Relaxed crystal structures

LuTa7O19 (P-6c2), relaxed in r2SCANh:
{"group": "P-6c2", "cell": {"a": 6.187, "c": 19.842}, "sites": [["Lu", "2a", 0, 0, 0], ["Ta", "2c", "1/3", "2/3", 0], ["Ta", "12l", 0.027, 0.333, 0.1556], ["O", "4g", 0, 0, 0.1315], ["O", "4h", "1/3", "2/3", 0.1655], ["O", "6k", 0.0457, 0.2911, 0.25], ["O", "12l", 0.0967, 0.3745, 0.0555], ["O", "12l", 0.4202, 0.0866, 0.6531]]}

Na3LaO3 (Pm-3m), relaxed in r2SCANh:
{"group": "Pm-3m", "cell": {"a": 4.856}, "sites": [["Na", "3c", 0, 0.5, 0.5], ["La", "1a", 0, 0, 0], ["O", "3d", 0.5, 0, 0]]}

BaW2O6 (C2/m), relaxed in r2SCANh:
{"group": "C2/m", "cell": {"a": 5.073, "b": 8.864, "c": 6.048, "beta": 95.18}, "sites": [["Ba", "2a", 0, 0, 0], ["W", "4h", 0, 0.3563, 0.5], ["O", "4i", 0.3795, 0, 0.717], ["O", "8j", 0.1872, 0.1876, 0.3241]]}

BaW2O6 (Cmcm), relaxed in r2SCANh:
{"group": "Cmcm", "cell": {"a": 5.85, "b": 11.162, "c": 7.698}, "sites": [["Ba", "4c", 0, 0.0829, 0.25], ["W", "8f", 0, 0.3605, 0.002], ["O", "4c", 0, 0.3578, 0.25], ["O", "4c", 0, 0.6367, 0.25], ["O", "8d", 0.25, 0.25, 0], ["O", "8e", 0.2834, 0, 0]]}

CaW2O6 (Pnma), relaxed in r2SCANh:
{"group": "Pnma", "cell": {"a": 11.122, "b": 7.475, "c": 5.355}, "sites": [["Ca", "4c", 0.0379, 0.25, 0.5482], ["W", "8d", 0.1374, 0.9991, 0.0527], ["O", "8d", 0.9802, 0.0365, 0.2335], ["O", "8d", 0.2264, 0.0437, 0.3467], ["O", "4c", 0.1386, 0.25, 0.9665], ["O", "4c", 0.8744, 0.25, 0.8653]]}

Zn2Ge3O8 (P4332), relaxed in r2SCANh:
{"group": "P4_332", "cell": {"a": 8.193}, "sites": [["Zn", "8c", 0.0028, 0.0028, 0.0028], ["Ge", "12d", 0.125, 0.3719, 0.8781], ["O", "8c", 0.3876, 0.3876, 0.3876], ["O", "24e", 0.0979, 0.1397, 0.3962]]}

Ba3Zr2O7 (I4/mmm), relaxed in r2SCANh:
{"group": "I4/mmm", "cell": {"a": 4.194, "c": 21.814}, "sites": [["Ba", "2a", 0, 0, 0], ["Ba", "4e", 0, 0, 0.186], ["Zr", "4e", 0, 0, 0.4028], ["O", "2b", 0, 0, 0.5], ["O", "4e", 0, 0, 0.3071], ["O", "8g", 0, 0.5, 0.0962]]}

Na2O (Fm-3m), relaxed in r2SCANh:
{"group": "Fm-3m", "cell": {"a": 5.48}, "sites": [["Na", "8c", 0.25, 0.25, 0.25], ["O", "4a", 0, 0, 0]]}
